Relaxed point defects in PdPt3P3As5 (R3)

Each is one defect in a periodic cell, named by the atoms that it adds and removes. Nearby atoms may have rearranged, and its site needn't be the most stable one. Unless it was free, the lattice is the bulk crystal's, which may come from another functional.

One As vacancy (As19P12Pd4Pt12, charge +2, atomic moments summing to 0.7 μB), loosely relaxed in r2SCAN:
47
Lattice="0 0 -10.1541 0 -9.6876 -3.3847 -8.3897 4.8438 -3.3847" pbc="T T T"
Pt -6.239 -5.982 -13.516
Pt -6.25 1.139 -13.503
Pt -2.054 -6.201 -13.419
As -6.308 -2.313 -12.259
As -3.217 -4.341 -12.228
As -7.429 2.968 -12.233
P -5.156 -5.369 -11.465
P -1.152 -1.763 -11.464
P -6.235 -0.122 -11.476
P -2.112 -7.418 -11.394
As -0.005 -4.831 -10.663
As -4.185 2.412 -10.618
Pd -8.327 0.009 -10.282
Pt -0.091 -7.257 -10.152
Pt -2.053 -3.562 -10.15
Pt -6.247 -3.707 -10.142
Pt -4.268 -0.004 -10.139
As -4.191 -2.424 -9.65
As -3.052 -5.484 -8.862
As -7.422 -1.869 -8.869
As -2.104 0.087 -8.866
As -7.228 1.771 -8.89
P -1.162 -6.571 -8.054
P -6.31 -4.968 -8.113
P -0.95 -2.992 -8.091
P -5.345 0.662 -8.08
As -0.011 -9.658 -7.266
As -4.218 -2.434 -7.272
Pd -8.386 -4.839 -6.858
Pd -4.209 2.431 -6.862
Pt -4.345 -4.834 -6.801
Pt -6.246 -1.135 -6.766
Pt -2.054 -8.385 -6.743
Pt -2.058 -1.343 -6.739
As -0.005 -0.002 -6.27
As -4.175 -7.222 -6.225
As -7.226 -3.067 -5.48
As -6.316 2.526 -5.488
As -3.236 0.538 -5.445
P -0.948 -7.773 -4.692
P -5.34 -4.2 -4.71
P -5.161 -0.543 -4.703
P -2.112 -2.344 -4.635
Pd -4.167 -2.422 -3.513
Pt -0.131 -2.412 -3.408
As -0.019 -4.864 -2.902
As -3.021 -0.624 -2.078

One As vacancy (As19P12Pd4Pt12, charge -2, atomic moments summing to 0.7 μB), loosely relaxed in r2SCAN:
47
Lattice="0 0 -10.1541 0 -9.6876 -3.3847 -8.3897 4.8438 -3.3847" pbc="T T T"
As -7.272 -3.104 -15.561
P -5.349 -4.188 -14.835
As -4.156 -7.28 -14.028
As -8.388 0.035 -14.007
Pt -2.043 -6.129 -13.507
Pt -6.207 -5.977 -13.509
Pt -6.261 1.163 -13.51
As -3.231 -4.297 -12.226
As -6.332 -2.337 -12.243
As -7.448 3.006 -12.2
P -5.132 -5.396 -11.465
P -6.281 -0.128 -11.456
P -2.068 -7.385 -11.432
Pd -4.204 -7.258 -10.225
Pd -8.388 0.004 -10.23
Pt -0.083 -7.221 -10.122
Pt -6.258 -3.72 -10.144
Pt -2.036 -3.541 -10.137
Pt -4.253 0 -10.122
As -4.193 -2.417 -9.615
As -7.442 -1.908 -8.86
As -7.253 1.804 -8.875
As -3.026 -5.494 -8.847
As -2.08 0.109 -8.794
P -1.131 -6.619 -8.076
P -6.309 -4.95 -8.094
P -0.932 -2.947 -8.058
P -5.362 0.663 -8.072
As -4.224 -2.43 -7.251
Pt -2.034 -8.413 -6.775
Pt -4.287 -4.842 -6.754
Pt -2.069 -1.303 -6.72
Pt -6.275 -1.16 -6.742
As -4.196 -7.257 -6.252
As -2.11 -4.727 -5.458
As -3.22 0.53 -5.479
As -6.335 2.551 -5.473
P -0.941 -7.831 -4.71
P -2.096 -2.527 -4.685
P -5.148 -0.532 -4.695
As -0.001 -0.057 -4.325
Pd -0.011 -9.679 -3.461
Pd -4.203 -2.413 -3.46
Pt -0.088 -2.417 -3.392
As -0.001 -4.837 -2.864
As -3.023 -0.646 -2.092
P -1.128 -1.745 -1.337

One As vacancy (As19P12Pd4Pt12, charge -4, atomic moments summing to 0.7 μB), loosely relaxed in r2SCAN:
47
Lattice="0 0 -10.1541 0 -9.6876 -3.3847 -8.3897 4.8438 -3.3847" pbc="T T T"
As -7.284 -3.104 -15.549
P -5.368 -4.197 -14.829
As -8.384 0.024 -14.016
Pt -2.026 -6.138 -13.501
Pt -6.208 -5.984 -13.522
Pt -6.255 1.161 -13.508
As -3.233 -4.304 -12.224
As -6.339 -2.34 -12.244
As -7.443 3.004 -12.205
P -5.148 -5.385 -11.472
P -6.269 -0.127 -11.468
P -2.057 -7.394 -11.425
As -4.151 2.387 -10.62
Pd -4.201 -7.254 -10.228
Pd -8.385 0.008 -10.234
Pt -0.084 -7.228 -10.108
Pt -6.26 -3.709 -10.148
Pt -2.031 -3.542 -10.134
Pt -4.24 -0.019 -10.131
As -4.196 -2.431 -9.583
As -7.448 -1.899 -8.858
As -7.251 1.817 -8.887
As -3.025 -5.498 -8.841
As -2.071 0.1 -8.792
P -1.134 -6.641 -8.069
P -6.306 -4.94 -8.098
P -0.924 -2.938 -8.059
P -5.364 0.659 -8.078
As -4.237 -2.441 -7.213
Pt -2.042 -8.406 -6.759
Pt -4.302 -4.858 -6.751
Pt -2.069 -1.304 -6.747
Pt -6.293 -1.163 -6.739
As -2.112 -4.724 -5.454
As -3.215 0.524 -5.481
As -6.331 2.56 -5.472
P -0.94 -7.827 -4.71
P -2.088 -2.51 -4.705
P -5.152 -0.533 -4.701
As -0.006 0.001 -4.348
Pd -0.01 -9.679 -3.47
Pd -4.201 -2.421 -3.469
Pt -0.079 -2.39 -3.403
As -0.002 -4.807 -2.873
As -4.192 2.418 -2.844
As -3.021 -0.654 -2.093
P -1.129 -1.747 -1.344

One interstitial Pd atom (As20P12Pd5Pt12, charge +2), relaxed in r2SCAN:
49
Lattice="0 0 -10.1541 0 -9.6876 -3.3847 -8.3897 4.8438 -3.3847" pbc="T T T"
P -5.362 -4.22 -14.854
As -8.383 -0.04 -14.023
Pt -6.262 -6.016 -13.502
Pt -2.106 -6.031 -13.475
Pt -6.244 1.071 -13.513
Pd -8.261 4.624 -13.527
As -6.306 -2.372 -12.257
As -3.287 -4.303 -12.188
As -7.37 2.827 -12.178
P -6.265 -0.174 -11.464
P -2.1 -7.378 -11.424
P -5.179 -5.419 -11.438
P -1.105 -1.855 -11.432
Pd -2.011 1.009 -10.924
As -4.219 2.416 -10.633
Pd -8.363 0.01 -10.275
Pt -0.062 -7.301 -10.17
Pt -6.26 -3.748 -10.116
Pt -2.053 -3.604 -10.12
Pt -4.337 -0.067 -10.084
As -4.182 -2.471 -9.617
As -3.065 -5.516 -8.863
As -7.207 -1.789 -8.939
As -7.234 1.75 -8.841
As -2.114 0.077 -8.718
P -1.133 -6.58 -8.171
P -0.962 -3.002 -8.067
P -6.269 -5.032 -8.043
P -5.335 0.647 -8.049
As -4.198 -2.459 -7.228
Pt -2.06 -8.346 -6.876
Pd -4.205 2.404 -6.843
Pt -4.29 -4.873 -6.75
Pt -2.054 -1.342 -6.696
Pt -6.241 -1.161 -6.742
As -8.384 -0.004 -6.241
As 0.001 -0.026 -6.24
As -2.148 -4.703 -5.501
As -7.248 -3.133 -5.511
As -3.264 0.487 -5.477
As -6.286 2.473 -5.468
P -0.962 -7.096 -5.168
P -5.166 -0.605 -4.692
P -2.079 -2.551 -4.647
As -0.015 -0.009 -3.865
Pd -4.211 -2.473 -3.476
Pt -0.062 -2.444 -3.354
As -4.227 2.398 -2.895
As -3.011 -0.757 -2.096

One interstitial Pd atom (As20P12Pd5Pt12, charge +4), relaxed in r2SCAN:
49
Lattice="0 0 -10.1541 0 -9.6876 -3.3847 -8.3897 4.8438 -3.3847" pbc="T T T"
P -5.402 -4.203 -14.853
Pt -6.291 -5.99 -13.501
Pt -6.269 1.083 -13.503
Pd -8.289 4.642 -13.545
Pt -2.125 -6.054 -13.427
As -3.29 -4.306 -12.18
As -6.349 -2.361 -12.245
As -7.406 2.843 -12.179
P -2.088 -7.366 -11.427
P -5.203 -5.39 -11.449
P -1.095 -1.862 -11.442
P -6.309 -0.155 -11.44
Pd -2.058 1.092 -10.95
As -0.016 -4.863 -10.628
As -4.262 2.437 -10.627
Pt -0.079 -7.282 -10.168
Pt -6.273 -3.736 -10.129
Pt -2.074 -3.588 -10.122
Pt -4.367 -0.026 -10.093
As -4.2 -2.442 -9.625
As -3.093 -5.504 -8.878
As -7.217 -1.794 -8.942
As -7.262 1.765 -8.86
As -2.076 0.088 -8.759
P -1.169 -6.578 -8.185
P -6.289 -5.014 -8.056
P -1.002 -2.992 -8.067
P -5.38 0.662 -8.053
As -4.227 -2.451 -7.238
Pt -2.093 -8.361 -6.88
Pd -0.012 -4.828 -6.885
Pd -4.214 2.399 -6.866
Pt -4.324 -4.862 -6.755
Pt -2.09 -1.334 -6.693
Pt -6.261 -1.146 -6.744
As -0.029 -0.013 -6.247
As -2.2 -4.709 -5.484
As -7.27 -3.096 -5.5
As -3.284 0.486 -5.493
As -6.302 2.488 -5.486
P -1.012 -6.983 -5.252
P -5.209 -0.57 -4.688
P -2.079 -2.537 -4.643
As -0.027 -0.002 -3.875
Pd -4.229 -2.46 -3.476
Pt -0.069 -2.438 -3.364
As -4.259 2.411 -2.897
As -0.017 -4.835 -2.844
As -2.93 -0.713 -2.161

One interstitial Pd atom (As20P12Pd5Pt12, charge -2), relaxed in r2SCAN:
49
Lattice="0 0 -10.1541 0 -9.6876 -3.3847 -8.3897 4.8438 -3.3847" pbc="T T T"
P -5.331 -4.242 -14.861
As -4.177 -7.262 -14.005
As -8.363 -0.018 -14.02
Pt -2.04 -6.07 -13.491
Pt -6.231 -6.009 -13.511
Pt -6.26 1.147 -13.515
As -8.373 -4.844 -13.017
As -3.243 -4.284 -12.211
As -6.32 -2.328 -12.22
As -7.395 2.91 -12.182
P -2.071 -7.36 -11.455
P -5.131 -5.395 -11.453
P -6.308 -0.111 -11.439
Pd -2.019 0.018 -11.268
Pd -4.178 -7.259 -10.22
Pt -0.061 -7.26 -10.132
Pt -6.247 -3.713 -10.117
Pt -2.017 -3.602 -10.113
Pt -4.385 0.032 -10.007
As -4.184 -2.404 -9.652
As -3.028 -5.487 -8.861
As -7.403 -1.871 -8.859
As -2.093 0.118 -8.808
As -7.232 1.776 -8.841
P -1.114 -6.568 -8.101
P -6.214 -4.962 -8.084
P -0.935 -2.987 -8.055
P -5.378 0.68 -8.009
As -4.178 -2.432 -7.268
Pt -2.024 -8.307 -6.853
Pd -0.005 -4.833 -6.851
Pt -4.238 -4.841 -6.765
Pt -6.234 -1.149 -6.758
Pd -8.134 -4.903 -6.733
Pt -2.05 -1.288 -6.731
As -4.181 -7.225 -6.264
As -8.355 0.005 -6.244
As -7.189 -3.083 -5.454
As -3.259 0.525 -5.477
As -6.257 2.534 -5.455
As -2.094 -4.701 -5.448
P -0.964 -7.695 -4.698
P -5.185 -0.59 -4.73
P -2.077 -2.517 -4.644
As -0.008 0 -3.866
Pd -4.227 -2.521 -3.498
Pt -0.024 -2.437 -3.359
As -3.781 -0.423 -2.439
P -0.951 -1.912 -1.245

One interstitial Pd atom (As20P12Pd5Pt12, charge -4), relaxed in r2SCAN:
49
Lattice="0 0 -10.1541 0 -9.6876 -3.3847 -8.3897 4.8438 -3.3847" pbc="T T T"
P -5.324 -4.208 -14.842
As -4.172 -7.255 -14.014
As -8.375 -0.016 -14.009
Pt -2.059 -6.126 -13.518
Pt -6.244 -5.993 -13.536
As -6.384 -2.878 -12.393
Pd -5.3 -0.842 -12.383
As -3.225 -4.301 -12.258
As -7.416 2.97 -12.248
P -2.126 -7.396 -11.487
P -5.146 -5.378 -11.47
P -6.436 0.581 -11.204
Pt -0.147 -7.291 -10.176
Pt -2.054 -3.574 -10.157
Pt -6.282 -3.736 -10.072
Pt -4.229 0.053 -10.027
As -4.22 -2.391 -9.69
As -3.026 -5.506 -8.877
As -7.419 -1.858 -8.885
As -2.083 0.112 -8.859
As -7.248 1.79 -8.859
P -1.111 -6.609 -8.099
P -0.953 -2.973 -8.104
P -6.28 -4.945 -8.043
P -5.37 0.666 -8.049
As -4.181 -2.45 -7.288
As -8.383 4.823 -7.283
Pd -4.219 2.436 -6.865
Pt -2.015 -8.397 -6.773
Pt -4.269 -4.863 -6.768
Pd -8.371 -4.841 -6.848
Pd -0.072 -4.843 -6.824
Pt -2.05 -1.305 -6.785
Pt -6.246 -1.164 -6.751
As -4.184 -7.254 -6.276
As -0.022 -0.019 -6.306
As -2.121 -4.766 -5.467
As -7.224 -3.089 -5.482
As -3.234 0.526 -5.473
As -6.298 2.578 -5.531
P -1.994 -2.575 -4.776
P -0.912 -7.789 -4.708
P -5.128 -0.591 -4.675
Pd -3.979 -2.517 -3.65
Pt -6.277 1.262 -3.513
Pt -0.04 -2.417 -3.389
As -0.008 -4.844 -2.86
As -2.926 -0.615 -2.108
P -1.096 -1.786 -1.296

One interstitial Pd atom (As20P12Pd5Pt12, charge +3, atomic moments summing to 0.7 μB), relaxed in r2SCAN:
49
Lattice="0 0 -10.1541 0 -9.6876 -3.3847 -8.3897 4.8438 -3.3847" pbc="T T T"
P -5.369 -4.218 -14.851
As -8.382 -0.039 -14.016
Pt -2.103 -6.053 -13.451
Pt -6.266 -6.009 -13.498
Pt -6.244 1.07 -13.508
Pd -8.265 4.629 -13.534
As -3.278 -4.313 -12.183
As -6.317 -2.374 -12.248
As -7.378 2.829 -12.177
P -6.275 -0.172 -11.452
P -2.083 -7.378 -11.423
P -5.181 -5.412 -11.441
P -1.088 -1.866 -11.435
Pd -2.031 1.041 -10.932
As -4.232 2.42 -10.629
Pd -8.369 0.008 -10.271
Pt -0.061 -7.301 -10.164
Pt -6.254 -3.75 -10.118
Pt -2.051 -3.606 -10.12
Pt -4.342 -0.054 -10.086
As -4.179 -2.463 -9.618
As -3.068 -5.517 -8.868
As -7.2 -1.796 -8.939
As -7.237 1.749 -8.848
As -2.08 0.074 -8.732
P -1.14 -6.585 -8.173
P -0.97 -3.006 -8.066
P -6.268 -5.03 -8.047
P -5.348 0.646 -8.048
As -4.201 -2.464 -7.23
Pt -2.063 -8.361 -6.873
Pd -4.199 2.395 -6.85
Pt -4.295 -4.876 -6.749
Pt -2.062 -1.346 -6.693
Pt -6.24 -1.163 -6.74
As -8.384 -0.007 -6.233
As -0.004 -0.028 -6.239
As -2.158 -4.713 -5.495
As -7.248 -3.122 -5.5
As -3.263 0.477 -5.48
As -6.286 2.473 -5.474
P -0.97 -7.06 -5.195
P -5.176 -0.597 -4.688
P -2.071 -2.555 -4.643
As -0.009 -0.014 -3.865
Pd -4.208 -2.475 -3.471
Pt -0.058 -2.452 -3.357
As -4.231 2.397 -2.894
As -2.961 -0.742 -2.125

One interstitial Pd atom (As20P12Pd5Pt12, charge +1, atomic moments summing to 0.7 μB), loosely relaxed in r2SCAN:
49
Lattice="0 0 -10.1541 0 -9.6876 -3.3847 -8.3897 4.8438 -3.3847" pbc="T T T"
P -5.364 -4.228 -14.852
As -8.386 -0.036 -14.023
Pt -6.259 -6.021 -13.502
Pt -2.105 -6.028 -13.48
Pt -6.25 1.079 -13.505
As -6.307 -2.367 -12.251
As -3.287 -4.303 -12.193
As -7.391 2.853 -12.179
P -6.277 -0.17 -11.468
P -2.096 -7.379 -11.428
P -5.166 -5.426 -11.443
P -1.109 -1.84 -11.44
Pd -2.037 0.981 -10.928
As -4.224 2.411 -10.635
Pd -8.365 0.004 -10.263
Pt -0.062 -7.297 -10.165
Pt -6.245 -3.754 -10.13
Pt -2.05 -3.596 -10.12
Pt -4.353 -0.065 -10.084
As -4.181 -2.461 -9.62
As -8.388 4.819 -9.627
As -3.056 -5.514 -8.865
As -7.203 -1.799 -8.933
As -7.231 1.751 -8.838
As -2.094 0.077 -8.72
P -1.133 -6.585 -8.162
P -6.274 -5.013 -8.063
P -0.951 -3.006 -8.06
P -5.339 0.646 -8.041
As -4.195 -2.463 -7.232
Pt -2.058 -8.351 -6.882
Pt -4.281 -4.874 -6.757
Pd -4.204 2.402 -6.838
Pt -2.057 -1.34 -6.699
Pt -6.239 -1.166 -6.733
As -8.382 -0.002 -6.24
As -2.143 -4.71 -5.487
As -7.241 -3.133 -5.502
As -3.272 0.488 -5.479
As -6.295 2.489 -5.459
P -0.94 -7.148 -5.135
P -2.084 -2.552 -4.657
P -5.165 -0.6 -4.683
As -0.007 -0.013 -3.87
Pd -4.221 -2.477 -3.478
Pt -0.064 -2.444 -3.359
Pd -8.259 4.656 -3.381
As -4.226 2.401 -2.897
As -3.017 -0.763 -2.118

One interstitial Pd atom (As20P12Pd5Pt12, charge -1, atomic moments summing to 0.7 μB), loosely relaxed in r2SCAN:
49
Lattice="0 0 -10.1541 0 -9.6876 -3.3847 -8.3897 4.8438 -3.3847" pbc="T T T"
P -5.331 -4.242 -14.857
As -4.19 -7.262 -14.003
As -8.368 -0.02 -14.021
Pt -2.041 -6.09 -13.498
Pt -6.234 -6.006 -13.507
Pt -6.255 1.139 -13.514
As -8.375 -4.848 -13.017
As -3.238 -4.289 -12.219
As -6.327 -2.339 -12.227
As -7.394 2.915 -12.184
P -2.077 -7.36 -11.454
P -5.128 -5.39 -11.455
P -6.321 -0.126 -11.45
Pd -2.026 0.028 -11.244
Pd -4.182 -7.252 -10.223
Pt -0.067 -7.266 -10.136
Pt -6.238 -3.715 -10.118
Pt -2.019 -3.589 -10.118
Pt -4.404 0.024 -10.024
As -4.182 -2.409 -9.633
As -3.032 -5.48 -8.859
As -7.384 -1.864 -8.869
As -2.101 0.115 -8.791
As -7.233 1.771 -8.84
P -1.121 -6.575 -8.1
P -6.211 -4.957 -8.082
P -0.935 -2.981 -8.055
P -5.373 0.682 -8.013
As -4.18 -2.431 -7.255
Pd -0.008 -4.837 -6.853
Pt -2.031 -8.322 -6.849
Pt -4.238 -4.838 -6.756
Pt -6.239 -1.145 -6.757
Pd -8.133 -4.885 -6.732
Pt -2.051 -1.291 -6.725
As -4.185 -7.225 -6.262
As -8.365 0.006 -6.246
As -3.252 0.534 -5.487
As -6.262 2.536 -5.458
As -2.093 -4.712 -5.449
As -7.181 -3.074 -5.444
P -0.924 -7.697 -4.705
P -2.08 -2.529 -4.654
P -5.175 -0.57 -4.74
As -0.001 0.001 -3.869
Pd -4.236 -2.514 -3.506
Pt -0.037 -2.429 -3.363
As -3.752 -0.441 -2.432
P -0.937 -1.896 -1.235

One interstitial Pt atom (As20P12Pd4Pt13, charge +2), loosely relaxed in r2SCAN:
49
Lattice="0 0 -10.1541 0 -9.6876 -3.3847 -8.3897 4.8438 -3.3847" pbc="T T T"
P -5.375 -4.211 -14.859
Pt -6.277 -5.994 -13.512
Pt -2.132 -6.007 -13.493
Pt -6.257 1.08 -13.521
As -6.337 -2.359 -12.265
As -3.315 -4.282 -12.197
As -7.362 2.843 -12.196
P -1.122 -1.844 -11.453
P -6.294 -0.158 -11.482
P -2.145 -7.3 -11.409
P -5.203 -5.399 -11.445
Pt -1.974 0.88 -10.91
As -0.015 -4.862 -10.647
As -4.237 2.436 -10.642
Pd -8.384 0.036 -10.286
Pt -0.092 -7.283 -10.178
Pt -6.288 -3.727 -10.116
Pt -2.073 -3.577 -10.128
Pt -4.396 -0.028 -10.072
As -4.212 -2.442 -9.626
As -3.075 -5.489 -8.864
As -7.246 -1.766 -8.947
As -7.265 1.782 -8.858
As -2.278 0.172 -8.663
P -1.153 -6.564 -8.163
P -6.239 -5.031 -8.059
P -0.97 -2.967 -8.087
P -5.384 0.68 -8.037
As -4.219 -2.444 -7.24
Pt -2.083 -8.335 -6.861
Pt -4.291 -4.855 -6.754
Pd -4.24 2.441 -6.831
Pt -2.074 -1.315 -6.714
Pt -6.265 -1.145 -6.748
As -0.022 -0.005 -6.258
As -2.15 -4.684 -5.51
As -7.252 -3.124 -5.522
As -3.292 0.515 -5.473
As -6.314 2.477 -5.47
P -0.973 -7.158 -5.1
P -2.107 -2.533 -4.671
P -5.188 -0.594 -4.702
As -0.037 0.007 -3.882
Pd -4.249 -2.464 -3.489
Pt -0.089 -2.426 -3.376
Pd -8.198 4.616 -3.42
As -0.019 -4.827 -2.866
As -4.24 2.415 -2.898
As -3.037 -0.776 -2.134

One interstitial Pt atom (As20P12Pd4Pt13, charge +4), loosely relaxed in r2SCAN:
49
Lattice="0 0 -10.1541 0 -9.6876 -3.3847 -8.3897 4.8438 -3.3847" pbc="T T T"
P -5.305 -4.263 -14.85
Pt -2.084 -6.087 -13.517
Pt -6.242 -6.004 -13.504
Pt -6.238 1.076 -13.516
As -6.322 -2.369 -12.256
As -3.282 -4.321 -12.224
As -7.306 2.853 -12.181
P -1.316 -1.816 -11.532
P -6.305 -0.158 -11.48
P -2.102 -7.286 -11.406
P -5.172 -5.404 -11.442
Pt -1.856 0.497 -10.841
As -0.003 -4.866 -10.637
As -4.221 2.413 -10.647
Pd -8.378 0.024 -10.269
Pt -0.067 -7.301 -10.154
Pd -4.215 -7.243 -10.214
Pt -6.253 -3.73 -10.111
Pt -2.064 -3.562 -10.133
Pt -4.422 0.002 -10.065
As -4.205 -2.431 -9.622
As -8.386 4.818 -9.636
As -3.001 -5.509 -8.873
As -7.288 -1.802 -8.93
As -7.278 1.784 -8.846
As -2.409 0.193 -8.571
P -1.117 -6.605 -8.125
P -6.076 -5.029 -8.102
P -0.951 -2.947 -8.095
P -5.409 0.705 -8.013
As 0 -9.685 -7.266
As -4.192 -2.457 -7.238
Pt -2.056 -8.38 -6.819
Pd -7.927 -4.981 -6.818
Pt -4.208 -4.871 -6.752
Pt -6.252 -1.154 -6.766
Pt -2.057 -1.312 -6.707
As -2.087 -4.715 -5.493
As -3.27 0.515 -5.465
As -7.136 -3.09 -5.446
As -6.33 2.476 -5.447
P -0.946 -7.388 -4.959
P -2.094 -2.552 -4.686
P -5.178 -0.581 -4.719
Pd -4.262 -2.497 -3.521
Pt -0.104 -2.405 -3.369
As -0.01 -4.829 -2.861
As -4.197 2.407 -2.889
As -3.185 -0.74 -2.283

One interstitial Pt atom (As20P12Pd4Pt13, charge -2), loosely relaxed in r2SCAN:
49
Lattice="0 0 -10.1541 0 -9.6876 -3.3847 -8.3897 4.8438 -3.3847" pbc="T T T"
P -5.325 -4.243 -14.857
As -4.18 -7.257 -14
As -8.361 -0.019 -14.022
Pt -2.046 -6.054 -13.492
Pt -6.23 -6.011 -13.507
Pt -6.26 1.143 -13.514
As -8.372 -4.843 -13.024
As -3.798 -0.412 -12.59
As -3.245 -4.274 -12.207
As -6.323 -2.328 -12.221
As -7.387 2.895 -12.167
P -2.07 -7.356 -11.464
P -5.13 -5.39 -11.452
P -6.316 -0.115 -11.437
Pt -1.999 -0.002 -11.275
Pd -4.177 -7.26 -10.226
Pt -0.061 -7.259 -10.14
Pt -6.244 -3.715 -10.116
Pt -2.013 -3.604 -10.109
Pt -4.393 0.039 -9.997
As -4.187 -2.405 -9.65
As -3.032 -5.487 -8.866
As -7.412 -1.885 -8.852
As -2.09 0.115 -8.82
As -7.238 1.776 -8.839
P -1.118 -6.563 -8.111
P -6.205 -4.96 -8.088
P -0.934 -2.993 -8.05
P -5.384 0.678 -8.008
As -4.18 -2.432 -7.269
Pt -2.023 -8.294 -6.866
Pt -4.234 -4.839 -6.768
Pd -0.01 -4.839 -6.846
Pt -6.24 -1.152 -6.758
Pd -8.097 -4.923 -6.709
Pt -2.048 -1.291 -6.735
As -4.186 -7.221 -6.265
As -8.357 0.008 -6.246
As -7.183 -3.088 -5.451
As -3.259 0.522 -5.486
As -6.252 2.535 -5.456
As -2.098 -4.693 -5.447
P -1.013 -7.678 -4.709
P -5.186 -0.59 -4.739
P -2.08 -2.509 -4.643
As -0.006 0.004 -3.874
Pd -4.228 -2.514 -3.497
Pt -0.025 -2.433 -3.358
P -0.915 -1.922 -1.225

One interstitial Pt atom (As20P12Pd4Pt13, charge -4), loosely relaxed in r2SCAN:
49
Lattice="0 0 -10.1541 0 -9.6876 -3.3847 -8.3897 4.8438 -3.3847" pbc="T T T"
P -5.321 -4.205 -14.835
As -4.177 -7.258 -14.013
As -8.381 -0.005 -14.013
Pt -2.06 -6.13 -13.516
Pt -6.247 -5.991 -13.533
As -6.393 -2.893 -12.391
Pt -5.329 -0.842 -12.419
As -3.22 -4.308 -12.257
As -7.42 2.98 -12.248
P -2.13 -7.398 -11.486
P -5.14 -5.382 -11.467
P -6.429 0.584 -11.198
Pt -0.152 -7.287 -10.175
Pt -2.06 -3.574 -10.157
Pt -6.286 -3.736 -10.072
Pt -4.227 0.042 -10.019
As -4.224 -2.397 -9.679
As -3.025 -5.507 -8.874
As -7.42 -1.856 -8.884
As -2.086 0.113 -8.857
As -7.245 1.791 -8.852
P -1.107 -6.607 -8.1
P -0.953 -2.973 -8.107
P -6.281 -4.935 -8.039
P -5.37 0.661 -8.043
As -4.18 -2.45 -7.279
As -8.385 4.823 -7.282
Pd -8.377 -4.843 -6.851
Pd -4.219 2.435 -6.863
Pt -2.013 -8.395 -6.777
Pt -4.268 -4.861 -6.765
Pd -0.067 -4.841 -6.827
Pt -2.047 -1.306 -6.784
Pt -6.247 -1.17 -6.745
As -4.182 -7.248 -6.278
As -0.027 -0.017 -6.307
As -2.118 -4.772 -5.468
As -7.227 -3.095 -5.48
As -3.235 0.525 -5.471
As -6.299 2.594 -5.534
P -1.975 -2.584 -4.784
P -0.913 -7.789 -4.711
P -5.132 -0.595 -4.657
Pd -3.939 -2.525 -3.66
Pt -6.282 1.293 -3.53
Pt -0.034 -2.417 -3.39
As -0.007 -4.845 -2.86
As -2.939 -0.611 -2.121
P -1.101 -1.789 -1.301

One interstitial Pt atom (As20P12Pd4Pt13, charge +3, atomic moments summing to 0.7 μB), loosely relaxed in r2SCAN:
49
Lattice="0 0 -10.1541 0 -9.6876 -3.3847 -8.3897 4.8438 -3.3847" pbc="T T T"
P -5.343 -4.228 -14.861
Pt -6.27 -5.984 -13.513
Pt -2.114 -6.038 -13.521
Pt -6.256 1.084 -13.523
As -6.344 -2.358 -12.265
As -3.304 -4.289 -12.215
As -7.335 2.853 -12.195
P -5.192 -5.388 -11.45
P -1.201 -1.788 -11.474
P -6.319 -0.152 -11.489
P -2.132 -7.263 -11.415
Pt -1.912 0.572 -10.867
As -0.023 -4.85 -10.645
As -4.244 2.437 -10.647
Pt -0.094 -7.281 -10.169
Pd -4.239 -7.228 -10.217
Pt -6.284 -3.717 -10.115
Pt -2.078 -3.548 -10.135
Pt -4.442 0.01 -10.072
As -4.226 -2.419 -9.633
As -3.04 -5.484 -8.873
As -7.304 -1.786 -8.93
As -7.288 1.799 -8.86
As -2.423 0.216 -8.594
P -1.146 -6.581 -8.138
P -6.139 -5.025 -8.094
P -0.97 -2.938 -8.097
P -5.422 0.706 -8.024
As -4.216 -2.441 -7.247
Pd -0.009 -4.807 -6.892
Pt -2.079 -8.354 -6.826
Pd -8.023 -5.022 -6.826
Pt -4.247 -4.852 -6.758
Pt -6.27 -1.139 -6.76
Pt -2.082 -1.293 -6.72
As -0.023 -0.003 -6.264
As -2.12 -4.687 -5.501
As -7.195 -3.097 -5.494
As -3.295 0.533 -5.466
As -6.33 2.483 -5.463
P -0.976 -7.336 -4.968
P -2.108 -2.529 -4.691
P -5.191 -0.58 -4.719
As -0.028 0.015 -3.889
Pd -4.271 -2.481 -3.514
Pt -0.107 -2.399 -3.381
As -0.026 -4.812 -2.866
As -4.224 2.421 -2.89
As -3.147 -0.762 -2.258

One interstitial Pt atom (As20P12Pd4Pt13, charge +1, atomic moments summing to 0.7 μB), loosely relaxed in r2SCAN:
49
Lattice="0 0 -10.1541 0 -9.6876 -3.3847 -8.3897 4.8438 -3.3847" pbc="T T T"
P -5.378 -4.216 -14.857
Pt -6.277 -6 -13.51
Pt -2.131 -6.005 -13.494
Pt -6.27 1.095 -13.513
As -6.335 -2.35 -12.261
As -3.313 -4.283 -12.202
As -7.396 2.87 -12.187
P -5.188 -5.409 -11.45
P -1.12 -1.831 -11.452
P -6.304 -0.152 -11.482
P -2.135 -7.315 -11.415
Pt -2.015 0.887 -10.924
As -0.02 -4.86 -10.645
As -4.241 2.43 -10.647
Pd -8.388 0.03 -10.272
Pt -0.091 -7.278 -10.169
Pt -6.267 -3.738 -10.139
Pt -2.073 -3.572 -10.129
Pt -4.405 -0.032 -10.074
As -4.21 -2.436 -9.63
As -3.073 -5.49 -8.869
As -7.233 -1.779 -8.943
As -7.259 1.777 -8.85
As -2.216 0.155 -8.682
P -1.154 -6.565 -8.157
P -6.262 -4.998 -8.079
P -0.967 -2.979 -8.075
P -5.379 0.673 -8.032
As -4.219 -2.448 -7.242
Pt -2.082 -8.336 -6.877
Pt -4.29 -4.856 -6.765
Pd -4.235 2.431 -6.831
Pt -2.079 -1.318 -6.712
Pt -6.264 -1.151 -6.737
As -0.021 -0.005 -6.256
As -2.151 -4.691 -5.501
As -7.253 -3.127 -5.504
As -3.298 0.511 -5.478
As -6.318 2.502 -5.464
P -0.955 -7.184 -5.091
P -2.106 -2.536 -4.675
P -5.191 -0.585 -4.691
As -0.027 0.003 -3.883
Pd -4.256 -2.466 -3.493
Pt -0.085 -2.427 -3.373
Pd -8.217 4.648 -3.402
As -0.016 -4.828 -2.865
As -4.245 2.419 -2.904
As -3.031 -0.776 -2.154
